Relaxed structures from a DFT study of MoOBr3 adsorbed on Mo(110) precovered with 8.9 C per nm²

They can include metastable forms and reference structures, such as a clean host or a free molecule. Learned potentials proposed many of the starting structures, and made any amorphous part.

A slab (Br3C10Mo65O), relaxed in rev-vdW-DF2 with the first 32 atoms held:
79
Lattice="10.9074 0 0 -3.6358 10.2836 0 0 0 22.5" pbc="T T F"
Mo 0 0 6
Mo 2.727 0 6
Mo 5.454 0 6
Mo 8.181 0 6
Mo -0.909 2.571 6
Mo 1.818 2.571 6
Mo 4.545 2.571 6
Mo 7.272 2.571 6
Mo -1.818 5.142 6
Mo 0.909 5.142 6
Mo 3.636 5.142 6
Mo 6.363 5.142 6
Mo -2.727 7.713 6
Mo 0 7.713 6
Mo 2.727 7.713 6
Mo 5.454 7.713 6
Mo 0.909 1.285 8.226
Mo 3.636 1.285 8.226
Mo 6.363 1.285 8.226
Mo 9.089 1.285 8.226
Mo 0 3.856 8.226
Mo 2.727 3.856 8.226
Mo 5.454 3.856 8.226
Mo 8.181 3.856 8.226
Mo -0.909 6.427 8.226
Mo 1.818 6.427 8.226
Mo 4.545 6.427 8.226
Mo 7.272 6.427 8.226
Mo -1.818 8.998 8.226
Mo 0.909 8.998 8.226
Mo 3.636 8.998 8.226
Mo 6.363 8.998 8.226
Mo -3.473 10.219 10.304
Mo 1.749 2.542 10.42
Mo -1.809 5.149 10.402
Mo -0.019 7.715 10.375
Mo 5.469 7.77 10.399
Mo 1.819 10.245 10.428
Mo 2.757 0.032 10.504
Mo 8.156 0.012 10.528
Mo 4.451 2.577 10.464
Mo 0.918 5.123 10.525
Mo 3.632 5.175 10.51
Mo 6.396 5.184 10.487
Mo 2.745 7.708 10.5
Mo 8.196 7.66 10.531
Mo 7.172 2.558 10.573
Mo 9.903 2.564 10.599
C 9.751 0.723 11.659
C 4.03 2.217 12.594
Mo 5.337 3.891 12.607
C 0.794 4.995 12.631
C 6.704 5.546 12.64
Mo -0.714 6.432 12.592
Mo 0.773 8.896 12.579
Mo 6.545 9.172 12.621
Mo 5.693 1.075 12.734
Mo 0.561 1.437 12.713
Mo 2.454 3.612 12.718
Mo 8.306 4.228 12.737
Mo 5.024 6.679 12.679
Mo -1.808 9.076 12.724
C 6.965 2.674 12.801
Mo 2.189 6.568 12.82
Mo 3.717 8.97 12.778
C -0.996 2.84 12.86
C 3.704 5.181 12.937
Mo 8.438 1.329 13.043
Mo 7.699 6.832 13.749
Mo 3.016 1.022 13.873
C 5.692 8.035 13.966
Mo -0.033 3.984 14.089
O 7.034 0.178 14.178
C -1.657 5.467 14.19
C 1.551 2.52 14.268
Mo 1.604 9.556 14.745
Br -1.07 9.044 15.37
Br 2.166 7.119 15.506
Br 4.558 1.453 16.023

A slab (Br3C10Mo65O), relaxed in rev-vdW-DF2 with the first 32 atoms held:
79
Lattice="10.9074 0 0 -3.6358 10.2836 0 0 0 22.5" pbc="T T F"
Mo 0 0 6
Mo 2.727 0 6
Mo 5.454 0 6
Mo 8.181 0 6
Mo -0.909 2.571 6
Mo 1.818 2.571 6
Mo 4.545 2.571 6
Mo 7.272 2.571 6
Mo -1.818 5.142 6
Mo 0.909 5.142 6
Mo 3.636 5.142 6
Mo 6.363 5.142 6
Mo -2.727 7.713 6
Mo 0 7.713 6
Mo 2.727 7.713 6
Mo 5.454 7.713 6
Mo 0.909 1.285 8.226
Mo 3.636 1.285 8.226
Mo 6.363 1.285 8.226
Mo 9.089 1.285 8.226
Mo 0 3.856 8.226
Mo 2.727 3.856 8.226
Mo 5.454 3.856 8.226
Mo 8.181 3.856 8.226
Mo -0.909 6.427 8.226
Mo 1.818 6.427 8.226
Mo 4.545 6.427 8.226
Mo 7.272 6.427 8.226
Mo -1.818 8.998 8.226
Mo 0.909 8.998 8.226
Mo 3.636 8.998 8.226
Mo 6.363 8.998 8.226
Mo 5.386 0.038 10.322
Mo -3.512 10.201 10.281
Mo 1.809 2.535 10.373
Mo 9.053 5.12 10.383
Mo 5.49 7.75 10.358
Mo 2.751 0.006 10.524
Mo 4.509 2.567 10.533
Mo 7.244 2.626 10.47
Mo 0.855 5.083 10.506
Mo 3.589 5.172 10.499
Mo 6.352 5.164 10.484
Mo 8.176 7.635 10.47
Mo 0.031 7.65 10.523
Mo 8.207 0.065 10.63
Mo 2.79 7.807 10.589
Mo 9.973 2.553 10.717
C 9.872 0.758 11.777
C 3.032 9.569 11.866
Mo 0.976 1.094 12.626
Mo 6.351 1.294 12.621
C 6.545 5.427 12.644
Mo 4.894 6.652 12.602
Mo -1.845 8.607 12.639
Mo 6.469 9.107 12.594
Mo 2.314 3.681 12.655
C 0.624 4.796 12.74
Mo -1.058 5.88 12.676
C -0.053 7.605 12.695
Mo 1.028 9.322 12.717
C 2.856 0.115 12.785
Mo 5.119 3.812 12.771
Mo 7.929 3.937 12.756
C 3.553 5.217 12.826
Mo 1.863 6.579 12.822
Mo 8.837 1.3 13.387
Mo 3.799 8.946 13.671
Mo 3.56 1.698 13.79
Mo -0.208 3.247 13.81
Mo 7.357 6.828 13.865
C 5.659 7.897 14.076
C 2.157 8.078 14.128
C 1.597 2.398 14.183
O 8.688 3.025 14.522
Mo 6.665 2.456 14.673
Br -1.653 6.142 15.419
Br 8.143 0.227 15.734
Br 4.584 1.946 16.133

A slab (Br3C10Mo65O), relaxed in rev-vdW-DF2 with the first 32 atoms held:
79
Lattice="10.9074 0 0 -3.6358 10.2836 0 0 0 22.5" pbc="T T F"
Mo 0 0 6
Mo 2.727 0 6
Mo 5.454 0 6
Mo 8.181 0 6
Mo -0.909 2.571 6
Mo 1.818 2.571 6
Mo 4.545 2.571 6
Mo 7.272 2.571 6
Mo -1.818 5.142 6
Mo 0.909 5.142 6
Mo 3.636 5.142 6
Mo 6.363 5.142 6
Mo -2.727 7.713 6
Mo 0 7.713 6
Mo 2.727 7.713 6
Mo 5.454 7.713 6
Mo 0.909 1.285 8.226
Mo 3.636 1.285 8.226
Mo 6.363 1.285 8.226
Mo 9.089 1.285 8.226
Mo 0 3.856 8.226
Mo 2.727 3.856 8.226
Mo 5.454 3.856 8.226
Mo 8.181 3.856 8.226
Mo -0.909 6.427 8.226
Mo 1.818 6.427 8.226
Mo 4.545 6.427 8.226
Mo 7.272 6.427 8.226
Mo -1.818 8.998 8.226
Mo 0.909 8.998 8.226
Mo 3.636 8.998 8.226
Mo 6.363 8.998 8.226
Mo 5.376 0.068 10.334
Mo -1.784 5.065 10.321
Mo 5.466 7.77 10.349
Mo -3.535 10.195 10.288
Mo 1.808 2.527 10.368
Mo 7.237 2.615 10.438
Mo 2.733 0 10.54
Mo 4.504 2.585 10.549
Mo 0.892 5.094 10.499
Mo 3.587 5.191 10.502
Mo 8.164 7.616 10.511
Mo 0.037 7.667 10.533
Mo 6.364 5.196 10.564
Mo 2.778 7.844 10.588
Mo 8.196 0.076 10.655
Mo 10.003 2.527 10.722
C 9.858 0.743 11.804
C 7.896 5.853 11.879
C 3.008 9.618 11.886
Mo 0.972 1.079 12.632
Mo 6.352 1.342 12.628
Mo 2.353 3.664 12.648
Mo -0.996 5.867 12.637
Mo 4.752 6.761 12.57
Mo 6.459 9.098 12.646
Mo 8.001 3.842 12.678
Mo 5.185 3.88 12.729
Mo -1.858 8.57 12.676
Mo 1.004 9.332 12.713
C 2.813 0.07 12.774
C 0.666 4.79 12.795
C 3.557 5.213 12.803
Mo 1.849 6.574 12.839
C -0.063 7.605 12.796
Mo 8.833 1.294 13.429
Mo 7.01 6.444 13.604
Mo 3.616 1.683 13.719
Mo 3.719 8.981 13.712
Mo -0.194 3.247 13.805
C 5.554 7.937 14.047
C 1.61 2.372 14.147
C 2.11 8.076 14.162
O 8.736 3.043 14.532
Mo 6.735 2.558 14.74
Br 8.028 0.301 15.784
Br 6.558 5.101 15.765
Br 4.528 2.008 16.064

A slab (C10Mo64), relaxed in rev-vdW-DF2 with the first 32 atoms held:
74
Lattice="10.9074 0 0 -3.6358 10.2836 0 0 0 22.5" pbc="T T F"
Mo 0 0 6
Mo 2.727 0 6
Mo 5.454 0 6
Mo 8.181 0 6
Mo -0.909 2.571 6
Mo 1.818 2.571 6
Mo 4.545 2.571 6
Mo 7.272 2.571 6
Mo -1.818 5.142 6
Mo 0.909 5.142 6
Mo 3.636 5.142 6
Mo 6.363 5.142 6
Mo -2.727 7.713 6
Mo 0 7.713 6
Mo 2.727 7.713 6
Mo 5.454 7.713 6
Mo 0.909 1.285 8.226
Mo 3.636 1.285 8.226
Mo 6.363 1.285 8.226
Mo 9.089 1.285 8.226
Mo 0 3.856 8.226
Mo 2.727 3.856 8.226
Mo 5.454 3.856 8.226
Mo 8.181 3.856 8.226
Mo -0.909 6.427 8.226
Mo 1.818 6.427 8.226
Mo 4.545 6.427 8.226
Mo 7.272 6.427 8.226
Mo -1.818 8.998 8.226
Mo 0.909 8.998 8.226
Mo 3.636 8.998 8.226
Mo 6.363 8.998 8.226
Mo -3.464 10.203 10.277
Mo 1.764 2.566 10.397
Mo -1.819 5.165 10.417
Mo 0.011 7.73 10.44
Mo 5.478 7.762 10.408
Mo 1.815 10.243 10.412
Mo 8.161 0.013 10.499
Mo 4.449 2.569 10.491
Mo 0.895 5.136 10.522
Mo 3.635 5.158 10.478
Mo 6.38 5.174 10.513
Mo 2.762 7.729 10.482
Mo 2.77 0.04 10.55
Mo 7.159 2.55 10.577
Mo 9.889 2.585 10.588
Mo -2.698 7.665 10.55
C 9.786 0.71 11.591
Mo 5.3 3.87 12.643
Mo 5.613 1.023 12.719
Mo 0.583 1.442 12.66
C 3.968 2.197 12.666
Mo 2.398 3.64 12.719
Mo 8.248 4.208 12.749
C 0.773 5.022 12.667
C 6.657 5.538 12.65
Mo -0.714 6.445 12.678
Mo 2.174 6.557 12.66
Mo 4.99 6.702 12.7
Mo 0.827 8.916 12.695
Mo -1.797 9.047 12.665
Mo 3.591 9.067 12.696
Mo 6.476 9.199 12.653
C -0.972 2.895 12.756
Mo 8.463 1.366 12.924
C 3.671 5.189 12.936
C 6.892 2.599 12.957
Mo 7.677 6.823 13.747
Mo 2.832 1.044 13.821
C 5.791 7.964 14.005
Mo -0.09 3.96 14.086
C -1.712 5.445 14.217
C 1.481 2.527 14.312
